Relaxed structures from a DFT study of interstitial H in amorphous In-Ga-Zn oxide (In:Ga:Zn = 2:3:1)

They can include metastable forms and reference structures, such as a clean host or a free molecule. Learned potentials proposed many of the starting structures, and made any amorphous part.

A periodic cell (Ga36In24O102Zn12), relaxed in r2SCAN:
174
Lattice="13.1329 0 0 0 13.1329 0 0 0 13.1329" pbc="T T T"
O 3.932 2.088 0.308
O 9.604 3.748 0.298
O 12.499 9.009 0.386
Ga 5.009 9.339 0.361
Ga 9.966 1.893 0.457
Ga 3.933 12.295 0.465
O 0.413 0.014 0.602
In 7.469 3.718 0.585
In 7.525 7.199 0.592
O 10.309 11.541 0.61
Ga 7.098 0.028 0.849
Ga 12.818 1.648 0.806
O 11.814 5.313 0.868
O 3.642 5.166 1
In 8.301 10.322 0.993
O 8.227 1.512 1.183
Zn 2.751 6.867 1.17
In 12.62 7.227 1.245
O 2.135 10.65 1.19
O 6.567 8.931 1.335
O 4.909 11.015 1.289
O 0.811 2.949 1.445
O 11.187 1.014 1.645
O 9.336 6.721 1.566
O 3.795 8.451 1.63
Ga 10.038 4.981 1.742
O 3.273 0.091 1.908
O 5.86 3.215 1.9
Ga 4.404 1.624 2.022
O 7.567 11.875 2.112
Ga 11.095 12.253 2.114
O 1.033 6.15 2.19
O 6.144 6.402 2.193
In 1.343 12.332 2.314
O 5.941 0.644 2.436
Zn 13.05 4.423 2.474
O 8.352 4.304 2.55
Ga 2.887 9.788 2.703
O 9.371 9.811 2.714
O 12.572 11.258 2.668
In 4.612 4.716 2.797
Zn 5.356 8.092 2.948
Zn 9.885 8.02 3.003
In 7.253 2.239 3.199
O 3.552 2.753 3.223
O 11.89 8.039 3.231
In 5.721 11.666 3.167
O 11.156 4.823 3.284
O 1.42 8.702 3.336
O 9.975 12.397 3.597
In 7.528 5.917 3.731
Ga 12.927 9.691 3.739
O 1.047 0.692 3.817
O 3.417 6.28 3.848
Ga 1.691 6.913 3.767
O 4.488 9.957 3.789
Ga 1.888 2.34 3.86
O 2.143 11.141 3.886
O 0.921 3.832 4.077
Ga 8.876 10.879 4.114
O 8.924 2.102 4.314
O 5.83 4.857 4.458
Zn 11.852 6.508 4.476
O 8.885 7.287 4.463
Ga 10.133 0.798 4.593
O 7.062 10.675 4.557
O 4.641 12.55 4.792
O 11.482 2.1 4.897
In 10.192 3.798 4.922
O 5.859 7.758 4.853
O 6.148 2.303 5.045
O 0.586 6.395 5.109
Ga 3.444 11.185 5.2
O 12.777 10.235 5.45
O 8.318 4.712 5.503
Ga 5.978 9.477 5.527
Ga 1.356 0.179 5.586
In 4.597 6.176 5.623
In 4.56 1.236 5.68
O 2.488 1.745 5.719
Ga 1.012 4.703 5.685
O 9.746 10.482 5.701
O 11.089 5.569 5.944
Ga 6.73 3.803 6.004
Zn 9.295 6.373 6.127
O 10.376 0.141 6.301
In 11.506 11.529 6.333
O 4.352 10.039 6.378
O 2.67 4.533 6.511
O 2.351 12.067 6.513
O 13.035 0.347 6.649
Ga 11.537 1.702 6.728
Zn 8.813 9.21 6.651
O 0.115 3.578 6.907
O 5.652 4.968 6.982
O 3.507 7.172 7.071
O 6.96 9.367 7.13
O 10.412 3.321 7.175
Zn 1.918 2.779 7.371
O 7.441 2.617 7.451
O 9.437 7.678 7.48
Ga 3.627 8.9 7.583
O 4.721 1.245 7.762
In 11.923 4.901 7.832
Zn 1.379 11.093 7.927
O 0.498 6.288 8.003
O 1.865 9.242 7.997
Ga 8.924 3.408 8.24
In 2.584 5.693 8.281
O 12.561 11.483 8.31
O 11.567 1.34 8.508
O 8.305 5.114 8.54
Ga 13.013 0.211 8.675
Ga 6.213 1.89 8.662
Ga 0.781 7.962 8.715
O 1.431 1.425 8.814
In 6.262 5.51 8.854
Ga 6.591 9.016 8.886
Ga 9.011 6.768 9.004
O 4.734 8.939 9.081
In 3.421 0.348 9.169
O 10.802 5.911 9.21
O 2.442 3.792 9.3
O 7.167 7.333 9.385
O 5.859 3.53 9.485
O 4.323 5.832 9.634
O 12.483 8.694 9.573
O 2.038 11.971 9.615
O 4.729 11.906 9.769
O 6.999 0.697 9.906
O 9.271 2.735 9.931
O 1.95 7.042 10.008
O 7.53 10.156 10.033
Zn 12.174 10.651 10.043
O 12.505 3.548 10.139
Ga 4.147 3.758 10.114
Ga 1.097 2.795 10.186
Ga 11.438 7.32 10.195
O 9.702 7.878 10.383
O 12.512 0.194 10.531
O 4.161 1.812 10.492
In 11.175 1.851 10.475
In 3.909 7.817 10.642
Ga 3.471 10.961 10.765
Ga 8.063 1.78 10.939
Ga 8.944 9.418 11
In 6.366 11.752 11.018
O 2.567 9.411 11.083
O 10.363 10.663 11.054
Ga 1.102 6.446 11.526
O 12.373 6.497 11.524
O 0.028 10.948 11.722
In 1.015 12.906 11.717
O 1.452 1.949 11.758
O 5.044 10.17 11.83
O 9.574 1.027 11.86
O 4.13 4.197 11.867
O 1.167 4.69 12.01
Zn 9.67 12.244 11.978
Ga 5.095 1.758 12.065
O 6.819 2.501 12.09
In 12.17 4.432 12.128
O 2.946 12.21 12.085
O 4.761 7.38 12.45
O 7.816 11.935 12.53
O 11.718 2.411 12.611
O 8.553 8.851 12.693
In 1.283 9.599 12.745
O 5.546 0.053 12.775
O 6.798 5.469 12.76
Ga 4.944 5.563 12.774
Zn 11.554 10.432 12.798
O 1.529 7.484 12.953
In 2.404 3.424 13.116

A periodic cell (Ga36HIn24O102Zn12, charge +1), relaxed in r2SCAN:
175
Lattice="13.1329 0 0 0 13.1329 0 0 0 13.1329" pbc="T T T"
O 3.853 1.973 0.313
O 9.588 3.744 0.268
Ga 5.021 9.35 0.346
Ga 9.964 1.893 0.432
In 7.449 3.69 0.54
In 7.524 7.177 0.532
O 12.507 9.104 0.51
O 0.463 0.051 0.639
O 10.277 11.544 0.619
Ga 3.929 12.371 0.559
Ga 7.084 0.025 0.836
Ga 12.822 1.67 0.802
O 11.806 5.339 0.851
O 3.64 5.149 0.972
In 8.286 10.323 0.988
O 8.226 1.498 1.18
Zn 2.727 6.832 1.154
In 12.609 7.248 1.192
O 6.554 8.904 1.328
O 4.81 10.976 1.328
O 0.763 3.049 1.366
O 1.976 10.659 1.399
O 11.181 1.022 1.632
O 9.273 6.674 1.618
O 3.824 8.412 1.649
Ga 10.043 4.952 1.709
O 5.827 3.213 1.869
Ga 4.406 1.67 2.045
O 3.267 0.085 2.074
O 6.184 6.347 2.137
O 7.478 11.847 2.088
Ga 11.042 12.274 2.121
O 1.027 6.255 2.225
O 5.928 0.664 2.449
In 1.28 12.4 2.43
O 8.35 4.22 2.524
Zn 13.061 4.489 2.457
Ga 2.895 9.703 2.647
O 9.34 9.807 2.718
In 4.625 4.746 2.785
O 12.519 11.332 2.78
Zn 5.431 8.013 2.873
Zn 9.859 8.017 3.009
In 7.285 2.25 3.17
O 3.541 2.805 3.235
O 11.868 8.034 3.218
In 5.634 11.721 3.187
O 11.146 4.807 3.262
O 1.44 8.841 3.505
O 9.876 12.409 3.574
O 0.665 1.066 3.66
In 7.607 5.872 3.656
O 3.407 6.311 3.841
Ga 1.693 6.997 3.81
Ga 12.815 9.68 3.751
Ga 1.894 2.464 3.923
O 4.115 10.264 3.863
H 12.907 1.421 3.96
O 0.914 3.948 4.089
Ga 8.816 10.874 4.109
O 8.927 2.102 4.355
O 5.851 4.951 4.438
O 1.895 11.881 4.443
Zn 11.853 6.527 4.488
O 8.852 7.302 4.48
O 6.988 10.668 4.516
Ga 10.082 0.758 4.623
O 11.536 2.011 4.811
O 5.745 7.907 4.775
In 10.224 3.771 4.898
O 4.759 12.598 4.933
O 6.141 2.401 4.977
O 0.583 6.477 5.146
Ga 3.48 11.318 5.36
O 8.342 4.707 5.461
O 12.667 10.111 5.487
O 2.45 1.672 5.625
In 4.631 6.256 5.595
Ga 6.022 9.519 5.611
Ga 1.465 0.016 5.706
In 4.583 1.331 5.652
Ga 0.98 4.782 5.73
O 9.685 10.53 5.706
O 11.11 5.54 5.931
Ga 6.739 3.854 5.985
Zn 9.301 6.34 6.121
O 10.4 0.143 6.321
In 11.513 11.516 6.34
O 4.399 10.064 6.436
O 2.631 4.479 6.53
O 13.054 0.279 6.601
Zn 8.894 9.164 6.646
Ga 11.597 1.694 6.69
O 0.071 3.537 6.854
O 5.663 5.023 6.965
O 2.584 12.211 6.96
O 10.409 3.274 7.107
O 3.494 7.162 7.061
O 7.025 9.302 7.147
Zn 1.879 2.754 7.331
O 7.421 2.616 7.407
O 9.486 7.634 7.483
Ga 3.64 8.89 7.586
O 4.716 1.309 7.721
In 11.916 4.856 7.846
O 0.522 6.228 7.987
O 1.878 9.232 8.011
Zn 1.425 11.077 8.135
Ga 8.921 3.37 8.187
In 2.629 5.662 8.3
O 12.581 11.476 8.337
O 11.619 1.378 8.477
O 8.315 5.085 8.492
Ga 6.217 1.873 8.64
Ga 13.005 0.199 8.681
Ga 0.781 7.924 8.668
O 1.428 1.402 8.761
In 6.266 5.482 8.868
Ga 6.614 8.974 8.901
In 3.409 0.25 8.992
Ga 9.024 6.729 9.003
O 4.758 8.895 9.075
O 10.811 5.869 9.229
O 2.452 3.765 9.302
O 7.191 7.293 9.404
O 5.869 3.503 9.481
O 12.489 8.668 9.535
O 4.331 5.805 9.671
O 4.697 11.884 9.792
O 2.011 12.002 9.801
O 7.008 0.661 9.864
O 9.263 2.697 9.881
O 1.958 7.059 9.992
O 7.541 10.133 10.031
Ga 1.105 2.751 10.144
O 12.53 3.554 10.123
Ga 4.148 3.663 10.106
Zn 12.173 10.617 10.056
Ga 11.447 7.303 10.184
O 4.153 1.722 10.444
O 9.713 7.856 10.38
O 12.505 0.217 10.534
In 11.175 1.866 10.457
In 3.911 7.826 10.646
Ga 8.054 1.752 10.909
Ga 3.473 10.985 10.864
Ga 8.951 9.394 10.996
In 6.377 11.747 10.981
O 10.361 10.646 11.063
O 2.583 9.414 11.163
Ga 1.115 6.503 11.525
O 12.383 6.524 11.541
O 1.446 1.957 11.741
O 0.001 10.958 11.742
In 1.022 12.918 11.72
O 9.571 1.026 11.843
O 5.084 10.15 11.82
O 4.199 4.068 11.879
Ga 5.045 1.736 12.049
O 1.217 4.752 12.017
Zn 9.663 12.242 11.966
O 6.801 2.434 12.078
In 12.239 4.428 12.126
O 2.87 12.083 12.269
O 4.741 7.344 12.453
O 7.804 11.941 12.51
O 11.715 2.42 12.595
O 6.801 5.443 12.704
Ga 4.942 5.522 12.729
O 8.556 8.837 12.697
O 5.512 0.032 12.802
In 1.278 9.674 12.802
Zn 11.527 10.435 12.8
O 1.492 7.536 12.982
In 2.405 3.414 13.096

A periodic cell (Ga36HIn24O102Zn12, charge +1), relaxed in HSE06:
175
Lattice="13.1329 0 0 0 13.1329 0 0 0 13.1329" pbc="T T T"
O 3.888 2.011 0.315
O 9.585 3.731 0.283
Ga 9.958 1.885 0.434
Ga 5.019 9.357 0.356
In 7.456 3.692 0.55
In 7.538 7.176 0.543
O 12.497 9.061 0.452
O 0.464 0.054 0.637
O 10.274 11.528 0.626
Ga 3.94 12.374 0.552
Ga 7.081 0.026 0.84
Ga 12.813 1.663 0.802
O 11.819 5.345 0.847
O 3.66 5.155 0.983
In 8.281 10.32 0.998
Zn 2.732 6.833 1.14
O 8.219 1.492 1.18
In 12.614 7.244 1.203
O 0.752 3.052 1.334
O 6.555 8.899 1.313
O 4.793 10.977 1.342
O 1.957 10.642 1.393
O 11.175 1.005 1.625
O 9.3 6.674 1.573
Ga 10.053 4.952 1.702
O 3.829 8.415 1.65
O 5.85 3.221 1.888
O 3.256 0.099 2.044
Ga 4.407 1.669 2.043
O 6.204 6.356 2.147
O 7.456 11.839 2.076
Ga 11.035 12.265 2.125
O 1.032 6.271 2.231
In 1.282 12.396 2.415
O 5.922 0.666 2.462
O 8.365 4.221 2.52
Zn 13.082 4.484 2.452
Ga 2.897 9.706 2.638
O 9.314 9.807 2.732
In 4.626 4.744 2.79
O 12.519 11.325 2.761
Zn 5.445 8.013 2.875
Zn 9.855 8.014 2.98
In 7.271 2.244 3.181
O 3.54 2.814 3.209
O 11.87 8.043 3.205
In 5.635 11.721 3.192
O 11.15 4.793 3.255
O 1.446 8.846 3.512
In 7.605 5.836 3.648
O 9.877 12.402 3.584
O 0.675 1.077 3.652
Ga 12.82 9.684 3.749
Ga 1.705 7.005 3.814
H 12.924 1.426 3.95
Ga 1.919 2.455 3.933
O 3.411 6.311 3.858
O 4.107 10.277 3.855
O 0.938 3.937 4.083
Ga 8.82 10.868 4.134
O 8.915 2.094 4.344
O 5.845 4.958 4.434
O 8.85 7.261 4.424
O 1.893 11.899 4.422
Zn 11.866 6.508 4.458
O 6.989 10.687 4.531
Ga 10.069 0.756 4.628
O 11.51 2.011 4.82
O 5.744 7.934 4.785
In 10.212 3.768 4.891
O 4.755 12.593 4.93
O 6.121 2.407 4.992
O 0.585 6.46 5.131
Ga 3.468 11.319 5.351
O 8.341 4.695 5.461
O 12.65 10.134 5.473
O 2.472 1.66 5.621
In 4.656 6.283 5.589
Ga 6.013 9.543 5.623
Ga 1.464 0.015 5.701
In 4.603 1.3 5.687
Ga 1.002 4.774 5.715
O 9.684 10.543 5.735
O 11.088 5.548 5.904
Ga 6.74 3.854 5.993
Zn 9.294 6.368 6.084
O 10.403 0.138 6.32
O 4.375 10.053 6.426
In 11.516 11.521 6.353
O 2.626 4.465 6.546
O 13.057 0.292 6.599
Ga 11.576 1.693 6.694
Zn 8.871 9.224 6.722
O 0.066 3.565 6.845
O 2.575 12.197 6.934
O 5.69 5.056 6.951
O 10.406 3.282 7.104
O 3.498 7.153 7.056
O 6.998 9.353 7.173
Zn 1.861 2.752 7.33
O 7.421 2.624 7.421
O 9.434 7.638 7.469
Ga 3.63 8.879 7.584
O 4.731 1.275 7.741
In 11.909 4.9 7.784
O 0.529 6.242 7.979
O 1.875 9.226 8.017
Zn 1.441 11.08 8.134
Ga 8.927 3.375 8.197
In 2.62 5.659 8.292
O 12.589 11.488 8.337
O 11.621 1.381 8.479
O 8.305 5.073 8.54
Ga 13.011 0.21 8.676
Ga 6.223 1.875 8.652
Ga 0.777 7.925 8.677
O 1.44 1.4 8.761
In 6.255 5.479 8.863
Ga 6.592 8.971 8.915
In 3.426 0.259 9.035
Ga 9.011 6.726 8.991
O 4.739 8.887 9.082
O 10.815 5.886 9.174
O 2.442 3.773 9.315
O 7.174 7.288 9.384
O 5.843 3.509 9.461
O 12.479 8.653 9.54
O 4.319 5.807 9.649
O 4.708 11.889 9.82
O 2.035 12.005 9.798
O 7.014 0.674 9.874
O 9.277 2.68 9.879
O 1.947 7.056 9.998
O 7.535 10.115 10.047
Ga 4.137 3.678 10.11
Zn 12.17 10.609 10.052
Ga 1.11 2.738 10.151
O 12.542 3.527 10.169
Ga 11.438 7.282 10.179
O 9.704 7.839 10.376
O 12.531 0.238 10.529
O 4.163 1.734 10.456
In 11.186 1.867 10.459
In 3.887 7.813 10.641
Ga 8.069 1.752 10.916
Ga 3.478 10.986 10.88
Ga 8.953 9.378 11.004
In 6.383 11.728 10.99
O 10.354 10.636 11.06
O 2.594 9.416 11.182
Ga 1.104 6.493 11.527
O 12.38 6.48 11.51
O 1.471 1.946 11.742
O 0.004 10.959 11.74
In 1.023 12.914 11.725
O 9.579 1.019 11.845
O 5.083 10.17 11.843
O 4.191 4.095 11.875
O 1.227 4.754 12.044
Zn 9.651 12.231 11.977
Ga 5.066 1.743 12.051
O 6.816 2.448 12.077
In 12.27 4.406 12.149
O 2.872 12.095 12.269
O 4.722 7.339 12.434
O 7.795 11.94 12.511
O 11.707 2.415 12.605
O 6.801 5.449 12.735
Ga 4.946 5.529 12.736
O 8.554 8.844 12.707
O 5.516 0.045 12.817
In 1.266 9.662 12.793
Zn 11.524 10.427 12.795
O 1.489 7.531 12.974
In 2.413 3.405 13.089

A periodic cell (Ga36HIn24O102Zn12, charge +1), relaxed in r2SCAN:
175
Lattice="13.1329 0 0 0 13.1329 0 0 0 13.1329" pbc="T T T"
O 9.575 3.897 0.181
O 3.889 2.035 0.272
Ga 5.017 9.327 0.311
Ga 9.981 2.076 0.384
In 7.443 3.751 0.522
In 7.566 7.207 0.533
O 12.475 9.127 0.496
Ga 3.959 12.347 0.506
O 0.364 0.069 0.607
O 10.301 11.516 0.64
Ga 12.955 1.786 0.667
Ga 7.125 0.081 0.832
O 11.843 5.353 0.846
In 8.224 10.36 0.942
O 3.666 5.205 0.974
O 8.278 1.564 1.159
Zn 2.717 6.866 1.162
In 12.623 7.279 1.201
O 6.576 8.928 1.318
O 4.82 10.958 1.299
O 0.894 3.083 1.375
O 1.953 10.642 1.427
O 9.343 6.774 1.601
O 11.292 1.641 1.73
Ga 10.063 5.025 1.698
O 3.823 8.428 1.659
O 5.853 3.251 1.852
O 3.3 0.064 2.004
Ga 4.388 1.657 2.002
O 6.207 6.379 2.117
O 7.487 11.869 2.085
O 1.044 6.276 2.226
O 5.949 0.693 2.393
Zn 13.08 4.501 2.428
Ga 10.836 11.37 2.381
In 1.243 12.403 2.396
O 8.385 4.288 2.493
H 11.302 1.916 2.663
Ga 2.911 9.727 2.684
O 9.514 9.963 2.745
In 4.611 4.721 2.793
Zn 5.418 8.022 2.869
O 12.543 11.097 2.903
Zn 9.924 8.063 3.038
In 7.266 2.284 3.157
O 3.546 2.794 3.196
In 5.605 11.753 3.151
O 11.15 4.834 3.257
O 11.916 8.027 3.264
O 1.536 8.788 3.606
O 9.858 12.395 3.607
O 0.858 0.869 3.691
In 7.599 5.908 3.652
Ga 1.849 2.386 3.799
O 3.434 6.27 3.85
Ga 1.728 6.937 3.835
O 4.188 10.248 3.862
O 0.935 3.917 4.03
Ga 12.965 9.58 3.953
Ga 8.75 10.939 4.219
O 8.9 2.094 4.32
O 5.864 4.959 4.424
O 8.831 7.377 4.445
O 1.857 11.668 4.419
Zn 11.882 6.474 4.469
O 6.959 10.669 4.495
Ga 10.078 0.768 4.638
O 11.454 2.085 4.775
O 5.755 7.901 4.772
In 10.185 3.8 4.908
O 4.719 12.632 4.876
O 6.129 2.409 4.973
O 0.598 6.411 5.151
Ga 1.395 0.057 5.448
Ga 3.46 11.337 5.357
O 8.33 4.754 5.453
In 4.536 1.363 5.628
O 2.449 1.712 5.605
In 4.644 6.26 5.601
Ga 5.977 9.526 5.596
Ga 0.983 4.692 5.683
O 12.655 10.007 5.665
O 9.68 10.552 5.749
O 11.087 5.569 5.931
Ga 6.734 3.863 5.974
Zn 9.309 6.407 6.084
O 10.436 0.161 6.317
O 4.375 10.08 6.433
In 11.546 11.544 6.355
O 13.085 0.303 6.556
Ga 11.686 1.76 6.631
O 2.598 4.455 6.558
Zn 8.871 9.207 6.702
O 0.024 3.493 6.821
O 2.561 12.283 6.878
O 5.66 5.028 6.96
O 3.469 7.169 7.04
O 10.403 3.32 7.118
O 6.993 9.345 7.137
Zn 1.864 2.701 7.289
O 7.425 2.643 7.402
O 9.461 7.655 7.485
Ga 3.617 8.896 7.575
O 4.731 1.32 7.703
In 11.905 4.871 7.837
O 0.486 6.25 8.001
O 1.867 9.261 8.003
Zn 1.435 11.126 8.019
Ga 8.919 3.402 8.188
In 2.588 5.673 8.29
O 12.598 11.515 8.316
O 11.652 1.419 8.426
O 8.293 5.102 8.526
Ga 13.03 0.232 8.634
Ga 6.216 1.899 8.627
Ga 0.758 7.958 8.645
O 1.437 1.434 8.779
In 3.403 0.256 8.935
In 6.248 5.507 8.864
Ga 6.591 9.009 8.896
Ga 9.004 6.748 9.005
O 4.737 8.931 9.064
O 10.794 5.894 9.227
O 2.437 3.807 9.34
O 7.171 7.328 9.392
O 5.851 3.524 9.474
O 12.468 8.708 9.508
O 4.316 5.86 9.638
O 4.699 11.918 9.779
O 2.016 12.004 9.755
O 7.002 0.694 9.872
O 9.269 2.707 9.872
O 1.934 7.093 9.981
O 7.536 10.171 10.015
Zn 12.194 10.658 10.016
O 12.527 3.595 10.083
Ga 4.136 3.681 10.106
Ga 1.099 2.783 10.159
Ga 11.432 7.342 10.153
O 4.124 1.747 10.445
In 11.187 1.884 10.4
O 9.699 7.9 10.363
O 12.506 0.23 10.496
In 3.897 7.834 10.62
Ga 3.463 11.001 10.823
Ga 8.066 1.775 10.911
Ga 8.953 9.444 10.973
O 10.356 10.707 11.04
In 6.377 11.782 10.975
O 2.599 9.426 11.181
Ga 1.097 6.536 11.513
O 12.363 6.579 11.526
O 0.015 10.962 11.71
In 1.009 12.924 11.696
O 1.381 1.993 11.789
O 5.096 10.196 11.81
O 9.593 1.074 11.862
O 4.184 4.183 11.855
Ga 5.066 1.726 12.017
O 1.183 4.784 12.006
Zn 9.695 12.295 12.002
O 6.807 2.463 12.073
In 12.19 4.496 12.063
O 2.849 12.079 12.25
O 4.754 7.424 12.447
O 11.717 2.464 12.522
O 7.829 11.983 12.51
O 6.812 5.505 12.678
Ga 4.957 5.598 12.74
O 8.579 8.88 12.685
Zn 11.525 10.438 12.712
O 5.536 0.038 12.774
In 1.278 9.693 12.805
O 1.474 7.556 12.984
In 2.455 3.5 13.069

A periodic cell (Ga36HIn24O102Zn12, charge +1), relaxed in HSE06:
175
Lattice="13.1329 0 0 0 13.1329 0 0 0 13.1329" pbc="T T T"
O 9.569 3.884 0.195
O 3.927 2.075 0.275
Ga 5.012 9.329 0.317
Ga 9.971 2.069 0.383
O 12.473 9.085 0.441
In 7.449 3.755 0.537
In 7.577 7.209 0.549
Ga 3.967 12.347 0.496
O 0.366 0.076 0.609
O 10.293 11.5 0.649
Ga 12.94 1.783 0.675
Ga 7.119 0.082 0.839
O 11.849 5.363 0.838
In 8.217 10.36 0.945
O 3.685 5.211 0.986
Zn 2.72 6.865 1.15
O 8.27 1.556 1.159
In 12.627 7.274 1.209
O 0.878 3.095 1.334
O 6.576 8.93 1.303
O 4.805 10.96 1.308
O 1.937 10.633 1.414
O 9.367 6.775 1.563
O 11.279 1.625 1.727
Ga 10.072 5.027 1.689
O 3.824 8.431 1.659
O 5.879 3.261 1.876
O 3.287 0.077 1.971
Ga 4.384 1.651 2
O 6.226 6.396 2.13
O 7.468 11.862 2.074
O 1.047 6.289 2.23
O 5.94 0.692 2.405
Zn 13.102 4.494 2.425
Ga 10.815 11.374 2.393
In 1.247 12.404 2.384
O 8.403 4.293 2.492
H 11.282 1.908 2.653
Ga 2.906 9.732 2.671
In 4.606 4.715 2.8
O 9.498 9.969 2.761
Zn 5.426 8.027 2.874
O 12.528 11.088 2.872
Zn 9.918 8.06 3.011
In 7.244 2.272 3.172
O 3.543 2.804 3.167
O 11.156 4.819 3.247
O 11.914 8.029 3.248
In 5.608 11.744 3.152
In 7.596 5.875 3.645
O 1.533 8.792 3.602
O 9.846 12.389 3.63
O 0.884 0.866 3.688
Ga 1.88 2.373 3.825
Ga 1.736 6.946 3.837
O 4.183 10.251 3.848
O 3.435 6.266 3.866
Ga 12.961 9.59 3.936
O 0.955 3.898 4.027
O 8.876 2.086 4.32
Ga 8.755 10.928 4.25
O 5.856 4.963 4.42
Zn 11.893 6.456 4.438
O 8.823 7.344 4.396
O 1.854 11.664 4.384
O 6.961 10.679 4.509
Ga 10.054 0.768 4.654
O 11.42 2.086 4.782
O 5.752 7.923 4.785
In 10.17 3.801 4.899
O 4.718 12.615 4.869
O 6.102 2.412 4.991
O 0.6 6.393 5.133
Ga 3.448 11.324 5.338
Ga 1.398 0.043 5.44
O 8.325 4.743 5.451
O 2.48 1.694 5.603
In 4.664 6.282 5.595
Ga 5.972 9.543 5.612
O 12.631 10.035 5.635
In 4.559 1.315 5.671
Ga 0.998 4.684 5.67
O 9.674 10.569 5.79
O 11.066 5.578 5.902
Ga 6.732 3.861 5.981
Zn 9.301 6.433 6.049
O 10.441 0.161 6.324
O 4.353 10.062 6.42
In 11.548 11.554 6.37
O 13.091 0.317 6.55
Ga 11.678 1.765 6.632
O 2.587 4.44 6.573
O 0.015 3.512 6.807
Zn 8.85 9.259 6.778
O 2.546 12.262 6.832
O 5.685 5.058 6.946
O 3.475 7.157 7.039
O 10.401 3.333 7.115
O 6.969 9.392 7.166
Zn 1.849 2.689 7.276
O 7.425 2.651 7.414
O 9.411 7.657 7.472
Ga 3.609 8.882 7.573
O 4.748 1.28 7.73
In 11.898 4.909 7.776
O 0.494 6.258 7.991
O 1.863 9.253 8.002
Zn 1.455 11.13 8.017
Ga 8.927 3.406 8.195
In 2.581 5.667 8.283
O 12.609 11.528 8.318
O 11.663 1.427 8.426
Ga 13.039 0.245 8.629
Ga 6.225 1.902 8.641
O 8.284 5.09 8.573
Ga 0.757 7.956 8.65
O 1.455 1.434 8.776
In 6.24 5.506 8.857
Ga 6.571 9.006 8.913
In 3.424 0.279 9.001
Ga 8.993 6.744 8.995
O 4.719 8.923 9.071
O 10.8 5.911 9.171
O 2.436 3.816 9.354
O 7.156 7.323 9.374
O 5.83 3.533 9.456
O 12.462 8.695 9.511
O 4.308 5.863 9.621
O 2.043 12.009 9.746
O 4.712 11.925 9.807
O 7.011 0.708 9.885
O 9.286 2.69 9.868
O 1.928 7.092 9.983
O 7.531 10.153 10.034
Zn 12.196 10.651 10.014
O 12.541 3.573 10.122
Ga 4.131 3.704 10.114
Ga 11.426 7.324 10.146
Ga 1.109 2.775 10.16
In 11.202 1.889 10.399
O 9.694 7.884 10.359
O 12.533 0.253 10.49
O 4.14 1.766 10.461
In 3.877 7.823 10.616
Ga 3.467 11.002 10.836
Ga 8.082 1.779 10.918
Ga 8.957 9.428 10.983
O 10.353 10.697 11.042
In 6.382 11.766 10.986
O 2.607 9.429 11.195
Ga 1.091 6.529 11.511
O 12.364 6.538 11.492
O 0.019 10.968 11.711
In 1.008 12.927 11.707
O 1.41 1.985 11.782
O 5.093 10.216 11.832
O 9.6 1.068 11.864
O 4.18 4.21 11.855
Ga 5.092 1.74 12.024
O 1.201 4.788 12.023
Zn 9.682 12.284 12.011
O 6.826 2.482 12.073
In 12.229 4.475 12.084
O 2.854 12.099 12.242
O 4.738 7.425 12.432
O 11.713 2.462 12.53
O 7.819 11.978 12.513
O 6.813 5.514 12.713
Ga 4.962 5.609 12.75
O 8.577 8.885 12.696
Zn 11.527 10.439 12.719
O 5.542 0.053 12.788
In 1.268 9.681 12.795
O 1.476 7.551 12.973
In 2.463 3.491 13.061
